Relaxed surfaces of SeLu2Sc2O6H2 (R-3m)

Miller indices refer to the conventional cell with roughly a = 3.6 Å, c = 42.6 Å. A slab's termination, or an adsorbate's site, needn't be the most stable one. Unless it was free, the lattice is the bulk crystal's, which may come from another functional.

A (0001) slab (2 H, 2 Lu, 6 O, 2 Sc and 1 Se atoms), relaxed in r2SCAN+rVV10:
13
Lattice="3.5743 0 0 -1.7871 3.0954 0 0 0 29.0518" pbc="T T F"
H 0 0 7.639
O 0 0 8.599
Sc 0 2.064 9.794
O 1.787 1.032 10.312
O 0 2.064 11.94
Lu 1.787 1.032 12.548
Se 0 0 14.526
Lu 0 2.064 16.503
O 1.787 1.032 17.112
O 0 2.064 18.74
Sc 1.787 1.032 19.258
O 0 0 20.453
H 0 0 21.413

A (0001) slab (4 H, 4 Lu, 12 O, 4 Sc and 2 Se atoms), relaxed in r2SCAN+rVV10 with the first 14 atoms held:
26
Lattice="3.5743 0 0 -1.7871 3.0954 0 0 0 43.2692" pbc="T T F"
Se 0 0 14.526
Lu 0 2.064 16.503
O 1.787 1.032 17.114
O 0 2.064 18.742
Sc 1.787 1.032 19.257
O 0 0 20.455
H 0 0 21.432
H 0 2.064 21.837
O 0 2.064 22.815
Sc 1.787 1.032 24.012
O 0 0 24.527
O 1.787 1.032 26.155
Lu 0 0 26.766
Se 0 2.064 28.743
H 0 0 7.639
O 0 0 8.599
Sc 0 2.064 9.794
O 1.787 1.032 10.312
O 0 2.064 11.94
Lu 1.787 1.032 12.548
Lu 1.787 1.032 30.721
O 0 0 31.329
O 1.787 1.032 32.957
Sc 0 0 33.476
O 0 2.064 34.67
H 0 2.064 35.63
